Relaxed structures from a DFT study of these cases:
- W (Im-3m)
- pseudomorphic W on Pt(110)

They can include metastable forms and reference structures, such as a clean host or a free molecule. Learned potentials proposed many of the starting structures, and made any amorphous part.

Whole layers (Pt11W, net moment 1.5 μB), relaxed in r2SCAN+rVV10 with the first 3 atoms held:
12
Lattice="2.7759 0 0 0 3.9257 0 0 0 35.9" pbc="T T F"
Pt 0 0 2
Pt 1.388 1.963 3.388
Pt 0 0 4.776
Pt 1.389 1.963 6.175
Pt 0.002 0 7.557
Pt 1.391 1.963 8.953
Pt 0.003 0 10.341
Pt 1.392 1.963 11.748
Pt 0.005 0 13.124
Pt 1.393 1.963 14.549
Pt 0.007 0 16.065
W 1.395 1.963 17.112

Whole layers (Pt11W), relaxed in PBEsol with the first 3 atoms held:
12
Lattice="2.7707 0 0 0 3.9184 0 0 0 35.8332" pbc="T T F"
Pt 0 0 1.996
Pt 1.385 1.959 3.382
Pt 0 0 4.767
Pt 1.387 1.959 6.159
Pt 0.003 0 7.54
Pt 1.389 1.959 8.931
Pt 0.005 0 10.316
Pt 1.391 1.959 11.717
Pt 0.006 0 13.092
Pt 1.392 1.959 14.509
Pt 0.007 0 16.025
W 1.392 1.959 17.072

Whole layers (Pt11W), relaxed in rev-vdW-DF2 with the first 3 atoms held:
12
Lattice="2.7964 0 0 0 3.9547 0 0 0 36.1653" pbc="T T F"
Pt 0 0 2.015
Pt 1.398 1.977 3.413
Pt 0 0 4.811
Pt 1.4 1.977 6.219
Pt 0.003 0 7.611
Pt 1.403 1.977 9.016
Pt 0.006 0 10.413
Pt 1.406 1.977 11.83
Pt 0.009 0 13.216
Pt 1.408 1.977 14.649
Pt 0.01 0 16.183
W 1.408 1.977 17.224

Whole layers (Pt11W), relaxed in RPBE with the first 3 atoms held:
12
Lattice="2.8235 0 0 0 3.993 0 0 0 36.5153" pbc="T T F"
Pt 0 0 2.034
Pt 1.412 1.997 3.446
Pt 0 0 4.858
Pt 1.412 1.997 6.28
Pt 0 0 7.685
Pt 1.412 1.997 9.104
Pt 2.823 0 10.516
Pt 1.411 1.997 11.948
Pt 2.823 0 13.344
Pt 1.412 1.997 14.801
Pt 2.823 0 16.353
W 1.412 1.997 17.38

Whole layers (Pt11W2, net moment 1.3 μB), relaxed in r2SCAN+rVV10 with the first 3 atoms held:
13
Lattice="2.7759 0 0 0 3.9257 0 0 0 35.9" pbc="T T F"
Pt 0 0 2
Pt 1.388 1.963 3.388
Pt 0 0 4.776
Pt 1.388 1.963 6.178
Pt 0.001 0 7.558
Pt 1.389 1.963 8.95
Pt 0.002 0.001 10.348
Pt 1.39 1.964 11.743
Pt 0.003 0.001 13.147
Pt 1.391 1.964 14.554
Pt 0.004 0.001 16.004
W 1.391 1.964 17.284
W 0.005 0.001 18.707

Whole layers (Pt11W2, net moment 1.7 μB), relaxed in r2SCAN+rVV10 with the first 3 atoms held:
13
Lattice="2.7759 0 0 0 3.9257 0 0 0 35.9" pbc="T T F"
Pt 0 0 2
Pt 1.388 1.963 3.388
Pt 0 0 4.776
Pt 1.389 1.963 6.179
Pt 0 0 7.559
Pt 1.387 1.963 8.95
Pt 0.002 0.001 10.349
Pt 1.394 1.964 11.741
Pt 0.008 0.001 13.149
Pt 1.397 1.963 14.551
Pt 0.027 0 16.001
W 1.347 1.963 17.295
W 0.304 3.925 18.717

Whole layers (Pt11W2), relaxed in PBEsol with the first 3 atoms held:
13
Lattice="2.7707 0 0 0 3.9184 0 0 0 35.8332" pbc="T T F"
Pt 0 0 1.996
Pt 1.385 1.959 3.382
Pt 0 0 4.767
Pt 1.385 1.959 6.16
Pt 2.769 0 7.54
Pt 1.382 1.959 8.926
Pt 2.768 0 10.32
Pt 1.384 1.959 11.71
Pt 2.77 0 13.111
Pt 1.384 1.959 14.51
Pt 0.015 0 15.957
W 1.341 1.959 17.247
W 0.247 0 18.658

Whole layers (Pt11W2), relaxed in rev-vdW-DF2 with the first 3 atoms held:
13
Lattice="2.7964 0 0 0 3.9547 0 0 0 36.1653" pbc="T T F"
Pt 0 0 2.015
Pt 1.398 1.977 3.413
Pt 0 0 4.811
Pt 1.399 1.977 6.22
Pt 0.001 0 7.611
Pt 1.399 1.977 9.011
Pt 0.002 0 10.418
Pt 1.404 1.977 11.821
Pt 0.007 0 13.236
Pt 1.406 1.977 14.649
Pt 0.026 0 16.108
W 1.356 1.977 17.407
W 0.302 0 18.822

Whole layers (Pt11W2), relaxed in RPBE with the first 3 atoms held:
13
Lattice="2.8235 0 0 0 3.993 0 0 0 36.5153" pbc="T T F"
Pt 0 0 2.034
Pt 1.412 1.997 3.446
Pt 0 0 4.858
Pt 1.412 1.997 6.282
Pt 2.823 0 7.685
Pt 1.41 1.997 9.099
Pt 2.823 0 10.52
Pt 1.415 1.997 11.936
Pt 0.004 0 13.367
Pt 1.417 1.997 14.795
Pt 0.025 0 16.268
W 1.364 1.997 17.578
W 0.303 0 18.991

Whole layers (Pt11W2, net moment 2 μB), relaxed in r2SCAN+rVV10 with the first 3 atoms held:
13
Lattice="2.7759 0 0 0 3.9257 0 0 0 35.9" pbc="T T F"
Pt 0 0 2
Pt 1.388 1.963 3.388
Pt 0 0 4.776
Pt 1.386 1.963 6.176
Pt 2.775 0 7.557
Pt 1.389 1.963 8.947
Pt 2.775 0 10.346
Pt 1.383 1.963 11.738
Pt 2.767 0 13.145
Pt 1.379 1.963 14.547
Pt 2.749 0 15.997
W 1.429 1.963 17.292
W 2.472 0 18.713

Whole layers (Pt11W2, net moment 2 μB), relaxed in r2SCAN+rVV10 with the first 3 atoms held:
13
Lattice="2.7759 0 0 0 3.9257 0 0 0 35.9" pbc="T T F"
Pt 0 0 2
Pt 1.388 1.963 3.388
Pt 0 0 4.776
Pt 1.388 1.963 6.176
Pt 2.775 0 7.557
Pt 1.386 1.963 8.947
Pt 0 0 10.346
Pt 1.393 1.963 11.738
Pt 0.008 0 13.145
Pt 1.397 1.963 14.547
Pt 0.027 0 15.997
W 1.348 1.963 17.292
W 0.305 0 18.713

Whole layers (Pt11W3), relaxed in PBEsol with the first 3 atoms held:
14
Lattice="2.7707 0 0 0 3.9184 0 0 0 35.8332" pbc="T T F"
Pt 0 0 1.996
Pt 1.385 1.959 3.382
Pt 0 0 4.767
Pt 1.386 1.959 6.16
Pt 0 0 7.541
Pt 1.386 1.959 8.929
Pt 0 0 10.321
Pt 1.384 1.959 11.714
Pt 2.764 0 13.109
Pt 1.382 1.959 14.52
Pt 2.77 0 15.981
W 1.365 1.959 17.213
W 0.103 0 18.742
W 1.857 1.959 20.027

Whole layers (Pt11W3), relaxed in rev-vdW-DF2 with the first 3 atoms held:
14
Lattice="2.7964 0 0 0 3.9547 0 0 0 36.1653" pbc="T T F"
Pt 0 0 2.015
Pt 1.398 1.977 3.413
Pt 0 0 4.811
Pt 1.401 1.977 6.22
Pt 0.005 0 7.612
Pt 1.407 1.977 9.013
Pt 0.011 0 10.419
Pt 1.41 1.977 11.826
Pt 0.008 0 13.234
Pt 1.416 1.977 14.66
Pt 0.028 0 16.131
W 1.404 1.977 17.372
W 0.172 0 18.896
W 1.962 1.977 20.168

Whole layers (Pt11W3), relaxed in RPBE with the first 3 atoms held:
14
Lattice="2.8235 0 0 0 3.993 0 0 0 36.5153" pbc="T T F"
Pt 0 0 2.034
Pt 1.412 1.997 3.446
Pt 0 0 4.858
Pt 1.413 1.997 6.282
Pt 0.003 0 7.686
Pt 1.417 1.997 9.102
Pt 0.006 0 10.521
Pt 1.418 1.997 11.942
Pt 0.001 0 13.363
Pt 1.421 1.997 14.808
Pt 0.021 0 16.291
W 1.409 1.997 17.542
W 0.177 0 19.07
W 1.979 1.997 20.333

Whole layers (Pt11W3, net moment 2.1 μB), relaxed in r2SCAN+rVV10 with the first 3 atoms held:
14
Lattice="2.7759 0 0 0 3.9257 0 0 0 35.9" pbc="T T F"
Pt 0 0 2
Pt 1.388 1.963 3.388
Pt 0 0 4.776
Pt 1.388 1.963 6.179
Pt 0 0 7.56
Pt 1.388 1.963 8.95
Pt 0 0 10.351
Pt 1.388 1.963 11.739
Pt 0 0 13.15
Pt 1.388 1.963 14.562
Pt 0 3.925 16.093
W 1.388 1.963 17.211
W 1.388 0 18.857
W 1.388 1.963 20.365

Whole layers (Pt11W3, net moment 2.3 μB), relaxed in r2SCAN+rVV10 with the first 3 atoms held:
14
Lattice="2.7759 0 0 0 3.9257 0 0 0 35.9" pbc="T T F"
Pt 0 0 2
Pt 1.388 1.963 3.388
Pt 0 0 4.776
Pt 1.389 1.963 6.18
Pt 0.001 0 7.56
Pt 1.39 1.963 8.953
Pt 0.003 0 10.351
Pt 1.389 1.963 11.748
Pt 2.77 0 13.147
Pt 1.39 1.963 14.564
Pt 0.02 0 16.026
W 1.392 1.963 17.256
W 0.18 0 18.786
W 1.959 1.963 20.076

Whole layers (Pt11W3, net moment 1.1 μB), relaxed in r2SCAN+rVV10 with the first 3 atoms held:
14
Lattice="2.7759 0 0 0 3.9257 0 0 0 35.9" pbc="T T F"
Pt 0 0 2
Pt 1.388 1.963 3.388
Pt 0 0 4.776
Pt 1.388 1.963 6.177
Pt 0 0 7.554
Pt 1.388 1.963 8.952
Pt 0 0 10.333
Pt 1.388 1.963 11.73
Pt 0 0 13.102
Pt 1.388 1.963 14.556
Pt 0 0 15.842
W 0 1.963 17.425
W 1.388 3.925 18.545
W 1.388 1.963 20.047

Whole layers (Pt11W3, net moment 1.6 μB), relaxed in r2SCAN+rVV10 with the first 3 atoms held:
14
Lattice="2.7759 0 0 0 3.9257 0 0 0 35.9" pbc="T T F"
Pt 0 0 2
Pt 1.388 1.963 3.388
Pt 0 0 4.776
Pt 1.388 1.963 6.18
Pt 0 0 7.554
Pt 1.388 1.962 8.955
Pt 0 3.925 10.34
Pt 1.388 1.961 11.735
Pt 0 3.924 13.122
Pt 1.388 1.961 14.559
Pt 0 3.923 15.884
W 0 1.96 17.377
W 0 3.923 19.05
W 1.388 1.96 19.982

Whole layers (Pt11W3, net moment 2.3 μB), relaxed in r2SCAN+rVV10 with the first 3 atoms held:
14
Lattice="2.7759 0 0 0 3.9257 0 0 0 35.9" pbc="T T F"
Pt 0 0 2
Pt 1.388 1.963 3.388
Pt 0 0 4.776
Pt 1.388 1.963 6.18
Pt 0.001 0 7.56
Pt 1.388 1.963 8.953
Pt 0 0 10.351
Pt 1.391 1.963 11.748
Pt 0.011 0 13.147
Pt 1.392 1.963 14.564
Pt 2.767 0 16.027
W 1.395 1.963 17.256
W 2.607 0 18.787
W 0.829 1.963 20.077

Whole layers (Pt11W), relaxed in r2SCAN+rVV10 with the first 3 atoms held:
12
Lattice="2.7759 0 0 0 3.9257 0 0 0 35.9" pbc="T T F"
Pt 0 0 2
Pt 1.388 1.963 3.388
Pt 0 0 4.776
Pt 1.389 1.963 6.18
Pt 0.002 0 7.547
Pt 1.391 1.963 8.96
Pt 0.004 0 10.334
Pt 1.393 1.963 11.724
Pt 0.006 0 13.148
Pt 1.393 1.963 14.52
W 0.005 0 15.844
Pt 1.393 1.963 17.192

Whole layers (Pt11W), relaxed in PBEsol with the first 3 atoms held:
12
Lattice="2.7707 0 0 0 3.9184 0 0 0 35.8332" pbc="T T F"
Pt 0 0 1.996
Pt 1.385 1.959 3.382
Pt 0 0 4.767
Pt 1.385 1.959 6.164
Pt 0 0 7.532
Pt 1.385 1.959 8.94
Pt 0 0 10.312
Pt 1.386 1.959 11.699
Pt 0 0 13.116
Pt 1.386 1.959 14.487
W 0.001 0 15.815
Pt 1.386 1.959 17.15

Whole layers (Pt11W), relaxed in rev-vdW-DF2 with the first 3 atoms held:
12
Lattice="2.7964 0 0 0 3.9547 0 0 0 36.1653" pbc="T T F"
Pt 0 0 2.015
Pt 1.398 1.977 3.413
Pt 0 0 4.811
Pt 1.399 1.977 6.224
Pt 0.001 0 7.603
Pt 1.399 1.977 9.025
Pt 0.001 0 10.41
Pt 1.399 1.977 11.81
Pt 0.002 0 13.243
Pt 1.401 1.977 14.626
W 0.003 0 15.95
Pt 1.401 1.977 17.311

Whole layers (Pt11W), relaxed in RPBE with the first 3 atoms held:
12
Lattice="2.8235 0 0 0 3.993 0 0 0 36.5153" pbc="T T F"
Pt 0 0 2.034
Pt 1.412 1.997 3.446
Pt 0 0 4.858
Pt 1.408 1.996 6.286
Pt 2.817 0 7.675
Pt 1.401 1.996 9.113
Pt 2.81 3.993 10.511
Pt 1.395 1.996 11.923
Pt 2.805 3.992 13.375
Pt 1.392 1.996 14.77
W 2.803 3.992 16.093
Pt 1.391 1.996 17.471
